Relaxed structures: Pnma Pd3B(010) on P-421m AgYTe2(100)

4 cells of Pd3B(010) on 3 of AgYTe2(100), with [001] along [001]; the film is strained by −2.4% and −4.5% in the plane and +4.9% along its normal. The learned potential PET-MAD placed the film on the substrate, for up to three pairs of terminations. DFT then relaxed up to 6 Å on each side of the interface, with the rest of the substrate held and the rest of the film rigid, and the same atoms of each slab alone.

The interface (21 Ag, 32 B, 96 Pd, 42 Te and 21 Y atoms), relaxed in r2SCAN+rVV10:
212
Lattice="4.6337 0 0 0 21.3732 0 0 0 53.76" pbc="T T F"
Te 3.522 2.335 6.734
Te 3.522 9.46 6.734
Te 3.522 16.584 6.734
Y 1.193 3.375 8.326
Y 1.193 10.5 8.326
Y 1.193 17.624 8.326
Ag 3.801 0.658 8.854
Ag 3.801 7.782 8.854
Ag 3.801 14.907 8.854
Te 3.512 5.102 9.669
Te 3.512 12.227 9.669
Te 3.512 19.351 9.669
Te 1.296 1.523 10.627
Te 1.296 8.648 10.627
Te 1.296 15.772 10.627
Ag 4.59 3.663 11.985
Y 3.659 7.074 11.984
Ag 4.59 10.788 11.985
Y 3.659 14.199 11.984
Ag 4.59 17.912 11.985
Y 3.659 21.323 11.984
Te 1.324 5.682 13.412
Te 1.324 12.807 13.412
Te 1.324 19.931 13.412
Te 3.31 2.12 14.09
Te 3.31 9.245 14.09
Te 3.31 16.369 14.09
Ag 0 0 15.532
Y 0.937 3.562 15.532
Ag 0 7.124 15.532
Y 0.937 10.687 15.532
Ag 0 14.249 15.532
Y 0.937 17.811 15.532
Te 3.31 5.004 16.974
Te 3.31 12.129 16.974
Te 3.31 19.253 16.974
Te 1.324 1.442 17.652
Te 1.324 8.566 17.652
Te 1.324 15.691 17.652
Y 3.696 0 19.095
Ag 0 3.562 19.095
Y 3.696 7.124 19.095
Ag 0 10.687 19.095
Y 3.696 14.249 19.095
Ag 0 17.811 19.095
Te 1.324 5.682 20.537
Te 1.324 12.807 20.537
Te 1.324 19.931 20.537
Te 3.31 2.12 21.215
Te 3.31 9.245 21.215
Te 3.31 16.369 21.215
Ag 0 0 22.657
Y 0.937 3.562 22.657
Ag 0 7.124 22.657
Y 0.937 10.687 22.657
Ag 0 14.249 22.657
Y 0.937 17.811 22.657
Te 3.31 5.004 24.099
Te 3.31 12.129 24.099
Te 3.31 19.253 24.099
Te 1.324 1.442 24.777
Te 1.324 8.566 24.777
Te 1.324 15.691 24.777
Ag 0.051 17.822 26.114
Y 3.72 0.005 26.247
Ag 4.569 3.495 26.204
Y 3.676 7.101 26.198
Ag 0.015 10.661 26.238
Y 3.651 14.225 26.231
Te 1.278 5.62 27.576
Te 1.267 12.799 27.609
Te 1.405 19.868 27.567
Te 3.315 9.113 28.439
Te 3.657 16.369 28.427
Te 3.247 2.148 28.451
Ag 0.9 0.626 29.41
Y 0.966 10.69 29.675
Ag 0.698 7.579 29.821
Y 1.383 17.773 29.823
Y 0.812 3.741 29.894
Te 3.247 5.626 30.937
Te 3.271 12.418 30.938
Te 4.082 20.016 30.935
Ag 3.971 15.256 30.976
Pd 0.973 0.861 32.24
Pd 0.963 6.147 32.218
Pd 1.752 8.848 32.222
Pd 0.953 11.529 32.339
Pd 1.687 14.238 32.32
Pd 1.754 19.536 32.289
Pd 1.935 3.49 32.379
Pd 0.969 16.896 32.405
B 0.637 2.359 33.672
Pd 3.259 6.926 33.661
B 0.591 7.755 33.659
Pd 4.127 9.605 33.693
B 2.144 10.354 33.702
Pd 3.255 12.27 33.726
B 2.165 15.724 33.74
Pd 3.256 17.625 33.743
Pd 4.104 20.295 33.718
B 2.152 21.137 33.745
Pd 3.271 1.587 33.768
Pd 4.213 4.244 33.754
Pd 4.126 14.975 33.799
B 0.572 18.432 33.836
B 2.249 5.048 33.902
B 0.556 13.11 33.855
Pd 1.008 0.839 35.128
Pd 1.02 6.205 35.108
Pd 1.752 8.831 35.096
Pd 1.739 19.561 35.147
Pd 1.753 3.485 35.182
Pd 1.032 11.499 35.153
Pd 1.755 14.197 35.177
Pd 1.051 16.875 35.19
Pd 3.342 0.103 36.302
Pd 4.062 2.764 36.312
Pd 3.347 5.441 36.291
Pd 4.06 8.115 36.289
Pd 3.346 10.772 36.299
Pd 4.062 13.44 36.301
Pd 3.364 16.12 36.314
Pd 4.056 18.803 36.3
B 4.497 1.224 37.713
Pd 1.818 1.998 37.714
B 2.914 3.897 37.712
Pd 0.958 4.668 37.713
B 4.497 6.567 37.713
Pd 1.818 7.341 37.714
B 2.914 9.241 37.712
Pd 0.958 10.012 37.713
B 4.497 11.911 37.713
Pd 1.818 12.684 37.714
B 2.914 14.584 37.712
Pd 0.958 15.355 37.713
B 4.497 17.254 37.713
Pd 1.818 18.028 37.714
B 2.914 19.927 37.712
Pd 0.958 20.698 37.713
Pd 3.349 0.068 39.125
Pd 4.061 2.74 39.125
Pd 3.349 5.411 39.125
Pd 4.061 8.083 39.125
Pd 3.349 10.754 39.125
Pd 4.061 13.426 39.125
Pd 3.349 16.098 39.125
Pd 4.061 18.77 39.125
Pd 1.031 0.823 40.291
Pd 1.744 3.495 40.291
Pd 1.031 6.166 40.291
Pd 1.744 8.838 40.291
Pd 1.031 11.509 40.291
Pd 1.744 14.181 40.291
Pd 1.031 16.852 40.291
Pd 1.744 19.525 40.291
Pd 3.274 1.568 41.704
B 0.596 2.339 41.703
Pd 4.133 4.238 41.704
B 2.178 5.011 41.703
Pd 3.274 6.911 41.704
B 0.596 7.682 41.703
Pd 4.133 9.581 41.704
B 2.178 10.354 41.703
Pd 3.274 12.255 41.704
B 0.596 13.026 41.703
Pd 4.133 14.925 41.704
B 2.178 15.697 41.703
Pd 3.274 17.598 41.704
B 0.596 18.369 41.703
Pd 4.133 20.268 41.704
B 2.178 21.041 41.703
Pd 1.033 0.805 43.111
Pd 1.739 3.477 43.111
Pd 1.033 6.149 43.111
Pd 1.739 8.82 43.111
Pd 1.033 11.492 43.111
Pd 1.739 14.163 43.111
Pd 1.033 16.835 43.111
Pd 1.739 19.506 43.111
Pd 3.353 0.057 44.26
Pd 4.052 2.73 44.261
Pd 3.353 5.401 44.26
Pd 4.052 8.073 44.261
Pd 3.353 10.744 44.26
Pd 4.052 13.416 44.261
Pd 3.353 16.087 44.26
Pd 4.052 18.759 44.261
B 4.472 1.191 45.709
Pd 1.799 1.985 45.683
B 2.93 3.861 45.708
Pd 0.972 4.658 45.685
B 4.472 6.534 45.709
Pd 1.799 7.329 45.683
B 2.93 9.204 45.708
Pd 0.972 10.001 45.685
B 4.472 11.877 45.709
Pd 1.799 12.672 45.683
B 2.93 14.548 45.708
Pd 0.972 15.344 45.685
B 4.472 17.221 45.709
Pd 1.799 18.015 45.683
B 2.93 19.891 45.708
Pd 0.972 20.688 45.685
Pd 3.292 0.1 47.057
Pd 4.107 2.773 47.056
Pd 3.292 5.443 47.057
Pd 4.107 8.116 47.056
Pd 3.292 10.787 47.057
Pd 4.107 13.46 47.056
Pd 3.292 16.13 47.057
Pd 4.107 18.803 47.056

The strained slab of Pnma Pd3B(010) alone (32 B and 96 Pd atoms), relaxed in r2SCAN+rVV10:
128
Lattice="4.6337 0 0 0 21.3732 0 0 0 28" pbc="T T F"
Pd 0.973 0.828 6.659
Pd 1.778 3.499 6.659
Pd 0.974 6.171 6.659
Pd 1.778 8.843 6.659
Pd 0.973 11.515 6.659
Pd 1.777 14.186 6.659
Pd 0.973 16.858 6.659
Pd 1.778 19.529 6.659
Pd 3.267 1.594 8.043
B 0.591 2.391 8.01
Pd 4.12 4.266 8.044
B 2.162 5.062 8.009
Pd 3.267 6.938 8.043
B 0.591 7.734 8.011
Pd 4.12 9.61 8.045
B 2.161 10.406 8.008
Pd 3.266 12.281 8.043
B 0.591 13.078 8.011
Pd 4.12 14.953 8.044
B 2.161 15.749 8.008
Pd 3.267 17.625 8.043
B 0.591 18.421 8.01
Pd 4.12 20.296 8.044
B 2.162 21.092 8.008
Pd 1.028 0.847 9.449
Pd 1.728 3.518 9.449
Pd 1.028 6.19 9.449
Pd 1.727 8.862 9.449
Pd 1.028 11.533 9.449
Pd 1.727 14.205 9.449
Pd 1.028 16.877 9.449
Pd 1.727 19.548 9.449
Pd 3.342 0.106 10.6
Pd 4.048 2.777 10.599
Pd 3.342 5.449 10.6
Pd 4.048 8.12 10.599
Pd 3.342 10.793 10.6
Pd 4.047 13.464 10.599
Pd 3.342 16.136 10.6
Pd 4.048 18.807 10.599
B 4.488 1.232 12.008
Pd 1.809 2.005 12.008
B 2.905 3.905 12.007
Pd 0.948 4.676 12.007
B 4.488 6.575 12.008
Pd 1.809 7.349 12.008
B 2.905 9.248 12.007
Pd 0.948 10.019 12.007
B 4.488 11.918 12.008
Pd 1.809 12.692 12.008
B 2.905 14.591 12.007
Pd 0.948 15.362 12.007
B 4.488 17.262 12.008
Pd 1.809 18.035 12.008
B 2.905 19.934 12.007
Pd 0.948 20.706 12.007
Pd 3.339 0.075 13.419
Pd 4.051 2.747 13.419
Pd 3.339 5.418 13.419
Pd 4.051 8.09 13.419
Pd 3.339 10.762 13.419
Pd 4.051 13.434 13.419
Pd 3.339 16.105 13.419
Pd 4.051 18.777 13.419
Pd 1.021 0.83 14.585
Pd 1.734 3.502 14.585
Pd 1.021 6.173 14.585
Pd 1.734 8.845 14.585
Pd 1.021 11.517 14.585
Pd 1.734 14.189 14.585
Pd 1.021 16.86 14.585
Pd 1.734 19.532 14.585
Pd 3.264 1.575 15.998
B 0.587 2.346 15.997
Pd 4.124 4.245 15.998
B 2.168 5.018 15.997
Pd 3.264 6.919 15.998
B 0.587 7.69 15.997
Pd 4.124 9.589 15.998
B 2.168 10.361 15.997
Pd 3.264 12.262 15.998
B 0.587 13.033 15.997
Pd 4.124 14.932 15.998
B 2.168 15.705 15.997
Pd 3.264 17.605 15.998
B 0.587 18.376 15.997
Pd 4.124 20.275 15.998
B 2.168 21.048 15.997
Pd 1.023 0.813 17.405
Pd 1.729 3.484 17.405
Pd 1.023 6.156 17.405
Pd 1.729 8.827 17.405
Pd 1.023 11.499 17.405
Pd 1.729 14.171 17.405
Pd 1.023 16.843 17.405
Pd 1.729 19.514 17.405
Pd 3.343 0.065 18.554
Pd 4.042 2.737 18.555
Pd 3.343 5.408 18.554
Pd 4.042 8.08 18.555
Pd 3.343 10.751 18.554
Pd 4.042 13.424 18.555
Pd 3.343 16.095 18.554
Pd 4.042 18.767 18.555
B 4.462 1.198 20.003
Pd 1.789 1.993 19.977
B 2.92 3.869 20.002
Pd 0.962 4.665 19.979
B 4.462 6.542 20.003
Pd 1.789 7.336 19.977
B 2.92 9.212 20.002
Pd 0.962 10.008 19.979
B 4.462 11.885 20.003
Pd 1.789 12.679 19.977
B 2.92 14.555 20.002
Pd 0.962 15.352 19.979
B 4.462 17.228 20.003
Pd 1.789 18.023 19.977
B 2.92 19.898 20.002
Pd 0.962 20.695 19.979
Pd 3.283 0.107 21.351
Pd 4.098 2.78 21.35
Pd 3.283 5.451 21.351
Pd 4.098 8.124 21.35
Pd 3.283 10.794 21.351
Pd 4.098 13.467 21.35
Pd 3.283 16.137 21.351
Pd 4.098 18.81 21.35
